Relaxed surfaces of Mg2Si5N8 (Cc)

Miller indices refer to the conventional cell with roughly a = 14.1 Å, b = 5.4 Å, c = 9.5 Å, beta = 111.1°. A slab's termination, or an adsorbate's site, needn't be the most stable one. Unless it was free, the lattice is the bulk crystal's, which may come from another functional.

A (110) slab (12 Mg, 48 N and 30 Si atoms), relaxed in r2SCAN with the first 37 atoms held:
90
Lattice="7.5433 0 0 -3.194 8.9916 0 0 0 29.312" pbc="T T F"
N 7.005 0.637 12.085
Si 0.935 6.249 12.121
N -0.069 7.659 12.123
Si 1.051 1.273 12.219
N 1.072 2.99 12.229
N 2.619 6.559 12.32
N 5.072 5.013 12.963
Mg 4.271 2.877 13.244
N 0.363 5.309 13.49
Si 3.51 5.633 13.528
N 1.903 0.793 13.641
Mg 2.896 8.483 13.612
Si 1.198 3.818 13.722
Si -0.381 8.32 13.676
N 2.814 4.148 14.096
Si -1.252 5.518 14.061
N -1.383 7.181 14.468
N 1.044 8.582 14.548
N 0.47 2.788 14.885
N 3.527 6.744 14.881
N 5.055 2.224 15.061
Si 1.345 1.332 15.217
Si 6.469 2.981 15.637
N -1.402 4.693 15.627
Si -2.648 7.485 15.576
N 0.141 0.178 15.767
Si 4.252 0.833 15.76
Mg 1.687 7.022 15.819
Mg 3.593 3.668 15.962
N 2.708 1.528 16.254
N 1.91 8.953 17.046
Si -0.967 5.574 17.083
N -1.971 6.984 17.085
Si 6.693 0.597 17.18
N 6.714 2.314 17.191
N 0.717 5.884 17.282
N 3.17 4.338 17.925
N 1.965 8.48 7.09
Si 2.834 7.168 7.435
N 4.466 7.151 7.557
N -0.81 5.411 8.21
N 2.027 5.842 8.252
Mg 5.694 3.364 8.482
Si 4.674 0.108 8.578
N 4.02 1.679 8.655
Si 5.328 6.209 8.691
Mg -2.851 8.865 8.74
Si 0.45 6.154 9.007
Si 2.853 4.655 9.086
N 4.451 4.819 9.299
N 0.403 7.864 9.341
N 6.075 0.193 9.658
N 2.164 3.339 9.788
Si 3.252 1.974 10.139
N -2.15 7.311 10.066
N -0.734 2.912 10.168
N 0.576 5.378 10.647
Si -0.747 8.139 10.593
N 2.012 0.83 10.748
Si 0.705 3.637 10.683
Si 6.054 1.473 10.833
Mg 3.611 7.751 10.987
Mg 5.428 4.322 11.071
N 4.513 2.197 11.345
Mg 2.53 2.212 18.199
Si 1.625 4.938 18.443
Mg 0.803 7.936 18.416
N -1.526 4.62 18.487
N 7.45 0.036 18.636
Si -2.317 7.614 18.641
Si -0.662 3.131 18.713
N 0.974 3.47 19.058
Si 4.377 4.713 19.131
N 4.315 6.43 19.528
N -0.898 7.862 19.475
N 1.594 6.136 19.791
N 3.464 1.331 19.854
N 6.241 2.135 19.941
Si 7.179 0.734 20.277
Si 2.937 6.963 20.251
N 4.038 3.873 20.555
Si 2.476 0.142 20.653
Si 4.683 2.313 20.72
Mg 2.05 2.826 20.759
Mg -0.168 6.5 20.754
N 2.915 8.444 21.039
N 1.07 0.994 21.079
N 0.175 8.16 21.846
Si 4.739 0.082 21.938
N 4.83 1.659 22.274

A (10-1) slab (12 Mg, 48 N and 30 Si atoms), relaxed in r2SCAN with the first 30 atoms held:
90
Lattice="5.3562 0 0 0 13.9139 0 0 0 27.4532" pbc="T T F"
Si 1.671 4.813 11.676
Si 1.007 11.77 11.676
N 2.754 6.171 11.935
N 5.28 13.128 11.935
Mg 3.966 2.492 11.963
Mg 4.068 9.449 11.963
N 0.081 5.297 12.244
N 2.597 12.253 12.244
N 2.123 3.347 12.462
N 0.555 10.304 12.462
N 0.097 1.671 13.171
N 2.581 8.628 13.171
Si 2.645 6.955 13.488
Si 0.033 13.912 13.488
Si 1.205 2.83 13.876
Si 1.473 9.787 13.876
Si 5.331 5.506 13.952
Si 2.703 12.463 13.952
N 1.209 6.624 14.351
N 1.469 13.581 14.351
N 3.866 6.23 14.474
N 4.169 13.187 14.474
N 0.244 4.015 14.705
N 2.434 10.972 14.705
N 2.204 2.281 15.233
N 0.474 9.238 15.233
Si 1.684 0.711 15.697
Si 0.994 7.668 15.697
Mg 4.088 3.078 15.778
Mg 3.946 10.035 15.778
N 2.756 4.698 7.388
N 5.279 11.655 7.388
Si 3.697 3.368 7.589
Si 4.337 10.325 7.589
N 0.004 3.466 7.755
N 2.674 10.423 7.755
Mg 1.11 1.699 7.924
Mg 1.568 8.656 7.924
N 3.078 1.927 8.176
N 4.956 8.884 8.176
N 0.01 0.267 8.858
Si 2.747 5.515 8.876
N 2.668 7.224 8.858
Si 5.287 12.472 8.876
Si 4.124 1.324 9.441
Si 0.094 4.016 9.393
Si 3.911 8.281 9.441
Si 2.584 10.973 9.393
N 4.22 5.179 9.766
N 3.814 12.136 9.766
N 1.561 4.721 9.946
N 1.117 11.678 9.946
N 5.113 2.554 10.256
N 2.921 9.511 10.256
N 3.167 0.779 10.827
N 4.868 7.736 10.827
Mg 1.22 1.432 11.188
Si 4.366 6.138 11.165
Mg 1.459 8.389 11.188
Si 3.668 13.095 11.165
Si 3.653 6.366 16.172
Si 4.381 13.323 16.172
Mg 1.432 3.978 16.358
Mg 1.246 10.935 16.358
N 0.146 0.722 16.579
N 2.532 7.679 16.579
N 5.208 6.882 16.751
N 2.826 13.839 16.751
N 3.241 4.854 16.94
N 4.793 11.811 16.94
N 0.057 3.246 17.837
N 2.622 10.203 17.837
Si 0.142 1.549 18.14
Si 2.536 8.506 18.14
Si 4.14 4.369 18.365
Si 3.894 11.326 18.365
Si 2.815 0.035 18.455
Si 5.219 6.992 18.455
N 4.109 1.079 19.004
N 1.597 1.161 18.995
N 3.925 8.036 19.004
N 1.081 8.118 18.995
N 5.08 5.525 19.184
N 2.955 12.482 19.184
Mg 1.233 4.366 19.339
Mg 1.445 11.323 19.339
N 3.03 3.692 19.482
N 5.004 10.649 19.482
Si 2.916 2.067 19.724
Si 5.118 9.024 19.724

A (001) slab (8 Mg, 32 N and 20 Si atoms), relaxed in r2SCAN with the first 30 atoms held:
60
Lattice="5.3562 0 0 -2.6781 7.0519 0 0 0 31.5678" pbc="T T F"
Si 2.653 4.016 11.615
Mg 1.41 7.05 11.767
N 2.922 5.643 11.991
N 2.204 0.261 12.696
N 0.076 2.214 12.738
N 2.76 3.083 13.061
Si 1.684 1.764 13.344
Si -1.473 6.023 13.386
Si -1.007 3.091 13.807
N -0.555 4.72 14.141
N 2.775 6.461 14.67
N 1.469 1.705 15.047
Mg 1.288 5.058 15.072
N 4.169 2.086 15.205
Si 0.033 0.898 15.498
Si 2.703 2.308 16.069
Mg -1.41 5.342 16.222
N 2.434 3.935 16.446
N -0.076 0.505 17.193
N 0.474 5.605 17.151
N 2.597 1.375 17.515
Si 3.672 0.056 17.799
Si 1.473 4.314 17.841
Si 1.007 1.382 18.262
N 0.555 3.012 18.596
N 2.581 4.753 19.125
Mg 4.068 3.349 19.527
N 1.209 7.048 19.502
N 1.188 0.377 19.66
Si 2.645 6.241 19.953
Si -2.162 5.857 7.432
N 5.225 0.303 7.64
Mg 1.048 1.954 8.065
N -0.071 3.741 8.282
N 3.036 1.877 8.48
N 2.576 4.678 8.5
Si 3.709 3.39 8.871
Si 4.087 0.619 8.951
Si 0.958 4.708 9.256
N 0.551 6.335 9.673
N -0.084 1.12 10.198
N 3.903 3.453 10.608
N 1.218 3.761 10.719
Mg -1.264 6.766 10.654
Si -0.034 2.619 11.045
Si 2.659 0.62 20.512
Mg 1.455 3.707 20.739
N 2.925 2.24 20.925
N 2.701 5.781 21.62
N -0.452 3.916 21.662
N -0.003 6.796 22.024
Si 3.966 2.563 22.318
Si -1.022 5.405 22.307
N -0.453 1.223 22.84
Si 1.634 6.674 22.752
Mg 1.513 1.233 23.318
N 2.71 2.924 23.546
Si 2.623 4.498 24.05
N -1.368 5.488 23.993
N 1.399 5.621 24.092

A (111) slab (12 Mg, 48 N and 30 Si atoms), relaxed in r2SCAN with the first 33 atoms held:
90
Lattice="7.5433 0 0 -1.2924 10.866 0 0 0 26.7147" pbc="T T F"
Mg 6.172 3.865 11.266
Mg 5.49 9.243 11.343
Si 1.155 9.766 11.339
Si 2.836 7.377 11.806
N -0.57 5.893 11.991
Si 3.1 4.484 12.12
N 4.52 7.562 12.125
N 2.042 0.311 12.278
Si 3.247 1.589 12.315
N 1.833 8.631 12.452
Si 6.153 0.898 12.57
N 6.956 2.454 12.583
N 4.716 4.606 12.604
N 2.265 5.916 12.595
N 2.371 3.036 12.684
Si 5.412 6.187 12.776
Si 0.65 5.841 13.198
N 4.61 1.29 13.327
N 5.713 10.401 13.317
Si 0.827 2.865 13.442
Si 1.051 0.039 13.727
Mg 5.494 3.327 14.044
Si 1.52 8.51 14.135
N 0.499 4.392 14.214
Mg 4.798 8.685 14.153
N 0.518 7.135 14.32
N 1.072 1.562 14.52
N 5.428 6.558 14.488
N 0.61 9.829 14.773
N 2.946 8.345 15.03
Mg 4.271 0.998 15.371
Mg 3.589 6.377 15.449
Si -0.746 6.9 15.444
Mg 0.505 6.83 7.3
N 1.198 8.602 7.901
Si 4.765 10.216 8.003
N 3.582 3.111 8.066
N -1.15 10.289 8.067
N 3.995 8.677 8.208
N 4.075 5.828 8.281
Si 4.892 7.267 8.321
N 5.274 0.701 8.395
Si 4.695 4.196 8.486
N 1.122 5.381 8.533
N 6.491 7.41 8.487
Si -0.26 9.013 8.693
Si 0.316 3.961 8.879
Si 2.421 8.687 9.017
N 6.222 4.057 9.129
Si 2.616 5.689 9.304
N 1.102 2.609 9.378
Mg 7.412 1.01 9.488
Si 2.825 2.844 9.543
Si 4.656 0.533 9.963
N 2.42 7.232 10.077
N 2.353 9.991 10.103
N 3.044 4.433 10.36
Mg 0.053 6.912 10.356
N -0.172 9.04 10.443
N 3.696 1.803 10.614
N 6.058 0.326 10.927
Si 0.948 4.491 15.9
N 2.645 4.594 15.932
N 5.211 3.161 16.095
Si 1.285 1.611 16.27
N -0.081 5.726 16.526
N 6.456 8.263 16.464
Si 0.095 9.574 16.495
N 3.936 10.457 16.509
Si 3.046 9.012 16.585
N 2.924 1.808 16.736
Si 3.619 3.431 16.733
N 0.474 3.04 16.805
N 0.575 0.175 16.872
Si 6.354 2.85 17.427
N 3.724 7.643 17.372
N 1.536 9.324 17.408
Si 5.263 10.815 17.654
Si 5.294 8.047 17.903
Mg 3.999 0.552 17.991
N 5.959 1.429 18.235
Si -0.299 5.736 18.27
N 3.688 4.032 18.422
Mg 2.008 7.557 18.481
N 6.473 4.151 18.593
N 5.703 6.51 18.649
Si 5.013 4.954 18.694
N 5.396 9.501 18.707
Mg 1.761 4.2 18.817
N 1.075 5.987 19.126

A (11-1) slab (12 Mg, 48 N and 30 Si atoms), relaxed in r2SCAN with the first 37 atoms held:
90
Lattice="7.5433 0 0 2.4478 9.6837 0 0 0 28.2798" pbc="T T F"
Si 0.546 1.653 11.467
Si 6.693 4.281 11.767
Mg 2.369 6.185 11.825
Si 6.84 7.238 11.753
Mg 4.881 1.38 11.913
N 8.456 7.712 11.906
N 5.104 3.667 11.977
N 4.239 8.965 12.941
N 1.223 1.995 13.019
N 7.544 4.598 13.234
N 6.111 6.948 13.28
Si 2.227 0.783 13.74
N 3.153 6.554 13.72
N 3.911 1.152 13.752
Si 4.568 7.5 13.827
Mg 9.234 8.256 13.754
Mg 4.189 3.466 13.876
Si 0.911 3.359 14.014
Si 6.987 5.868 14.311
N 2.336 4.03 14.629
Si 2.35 5.718 15.033
N 6.364 0.153 15.097
N 8.35 6.568 15.102
Si 4.803 0.974 15.264
N 7.453 2.786 15.279
N 1.656 0.677 15.397
N 5.783 5.159 15.375
N 4.812 7.723 15.503
Si 7.584 1.149 15.781
N 4.819 2.623 15.857
Si 6.188 3.615 16.074
Si 4.792 6.243 16.374
Mg 8.011 8.147 16.432
Si 4.938 9.2 16.36
Mg 2.979 3.342 16.52
N 6.554 9.674 16.513
N 3.202 5.629 16.584
N 6.975 1.632 7.635
Si 7.872 2.921 7.99
N 3.296 0.166 8.359
Mg 5.23 1.218 8.497
N 7.796 4.57 8.538
N 6.002 7.011 8.504
Mg 2.71 9.682 8.523
N 1.877 2.726 8.666
Si 6.542 8.509 9.078
N 5.008 4.634 9.186
Si 6.448 5.513 9.152
Mg 4.011 6.417 9.202
N 8.272 8.923 9.223
Si 2.781 1.427 9.342
Si 1.381 3.987 9.801
N 4.134 2.105 10.096
Si 4.238 3.782 10.415
N 3.147 7.973 10.388
N 1.684 0.795 10.532
N 2.714 4.704 10.549
Si 9.084 8.773 10.741
N 6.005 8.443 10.85
N 7.765 3.222 10.886
N 6.847 5.743 10.876
Si 4.393 8.892 11.15
N 6.761 0.601 11.566
N 7.442 1.248 17.579
N 5.684 6.57 17.837
N 6.683 3.857 17.854
Mg 5.225 0.818 17.986
N 4.236 8.953 17.97
N 8.815 8.607 18.173
Si 7.998 2.719 18.315
N 2.075 3.133 18.287
Mg 2.365 5.503 18.543
Si 2.69 9.45 18.578
Si 6.64 5.442 18.687
Si 5.045 7.795 18.967
N 8.097 6.118 19.119
Si 7.91 7.75 19.247
N 4.577 2.165 19.503
Si 5.889 3.202 19.617
Si 2.942 2.905 19.802
N 6.48 8.449 19.752
N 3.907 7.019 19.929
N 7.44 2.668 19.984
N 5.739 4.827 20.078
N 2.51 9.62 20.253
N 2.993 4.457 20.413
Si 4.222 5.501 20.388
Mg 3.88 0.514 20.651
Si 0.703 1.354 20.74
N 2.322 1.691 20.857

A (310) slab (16 Mg, 64 N and 40 Si atoms), relaxed in r2SCAN with the first 46 atoms held:
120
Lattice="9.5421 0 0 2.5249 10.3877 0 0 0 27.7603" pbc="T T F"
Si 8.143 7.682 11.383
Mg 4.778 0.98 11.542
N 7.406 6.133 11.575
N 2.635 6.259 11.678
N 7.829 3.34 11.762
Si 5.722 5.992 11.916
Si 10.493 5.953 11.884
N 9.754 7.496 11.947
N 4.994 7.453 12.445
Si 5.694 9.034 12.442
Si 10.465 8.983 12.4
N 0.78 1.337 12.582
N 7.417 8.797 12.559
Mg 3.807 3.496 12.729
N 2.645 8.914 12.655
Si 3.33 7.315 12.898
N 5.491 4.736 13.024
Si 6.658 3.451 13.076
N 5.551 2.071 13.184
Mg 9.549 3.161 13.329
N 10.262 5.113 13.334
Si 3.372 10.286 13.517
N 4.983 9.769 13.81
N 9.766 9.29 13.95
Si 8.101 8.873 14.175
N 7.7 3.757 14.45
Mg 8.578 5.646 14.49
N 3.058 6.625 14.454
N 2.929 3.907 14.573
Si 1.887 5.315 14.603
Si 5.618 1.437 14.778
Mg 4.778 5.123 14.937
N 7.406 10.276 14.97
N 0.11 0.015 15.073
N 7.829 7.483 15.157
N 7.229 1.251 15.342
Si 5.722 10.134 15.311
Si 10.493 10.096 15.279
N 2.47 1.208 15.84
Si 7.94 2.738 15.795
Si 3.169 2.789 15.837
N 4.892 2.552 15.954
N 10.322 5.48 15.977
N 9.663 2.669 16.05
Mg 3.807 7.639 16.124
Si 0.805 1.07 16.293
N 0.289 0.885 7.147
Si 8.377 0.582 7.731
N 7.384 2.066 7.945
N 5.873 6.286 7.911
N 9.884 6.239 8.011
Mg 11.065 7.77 8.131
N 5.12 9.151 8.093
Si 4.851 7.585 8.226
Si 1.142 1.753 8.317
N 2.81 1.958 8.316
N 9.907 3.415 8.316
Si 8.288 3.458 8.289
N 10.187 9.626 8.331
Mg 7.987 6.857 8.356
Si 5.884 2.053 8.748
Mg 3.662 0.112 8.879
N 5.008 3.434 8.861
Si 10.466 4.994 8.928
Si 5.761 5.01 9.008
N 3.338 7.418 9.102
N 7.466 4.589 9.216
N 2.611 4.73 9.263
Si 3.3 3.142 9.404
N 5.52 0.689 9.552
Mg 3.774 9.435 9.708
Si 9.154 9.689 9.744
N 8.139 8.316 9.819
N 0.735 1.112 9.909
Si 3.348 6.029 10.12
N 4.98 5.557 10.425
N 9.805 5.041 10.599
Si 8.162 4.732 10.867
N 3.161 2.496 11.052
N 5.371 10.15 11.142
Si 1.903 1.262 11.205
Mg 8.655 1.382 11.206
N 10.016 10.101 11.178
Si 6.647 7.484 16.422
N 5.521 8.802 16.395
Mg 9.579 7.396 16.474
N 5.659 6.08 16.593
N 10.214 9.281 16.733
Si 10.398 4.044 16.846
N 2.443 3.565 17.187
N 7.278 3.192 17.327
Si 5.635 2.743 17.547
N 0.431 0.394 17.834
N 7.829 7.652 17.763
N 2.765 7.952 18.049
Si 11.4 9.435 17.965
Mg 8.237 9.654 18.208
Si 5.568 5.583 18.287
N 4.827 4.035 18.365
N 9.65 4.354 18.383
Mg 4.964 8.851 18.504
N 5.515 1.395 18.597
Si 3.194 3.75 18.728
Si 8.06 3.696 18.817
Si 8.029 6.619 19.006
N 7.165 5.224 19.077
N 4.923 6.819 19.216
Si 3.957 1.043 19.282
Mg 0.753 1.796 19.367
N 2.552 5.25 19.409
Si 10.464 5.38 19.395
Si 3.281 6.95 19.443
N 10.221 9.538 19.402
N 6.405 9.824 19.4
N 2.848 2.284 19.547
Mg 7.197 1.109 19.78
N 9.543 6.743 19.85
N 8.469 2.551 19.937
Si 10.66 8.12 20.143
N 2.507 7.63 20.792
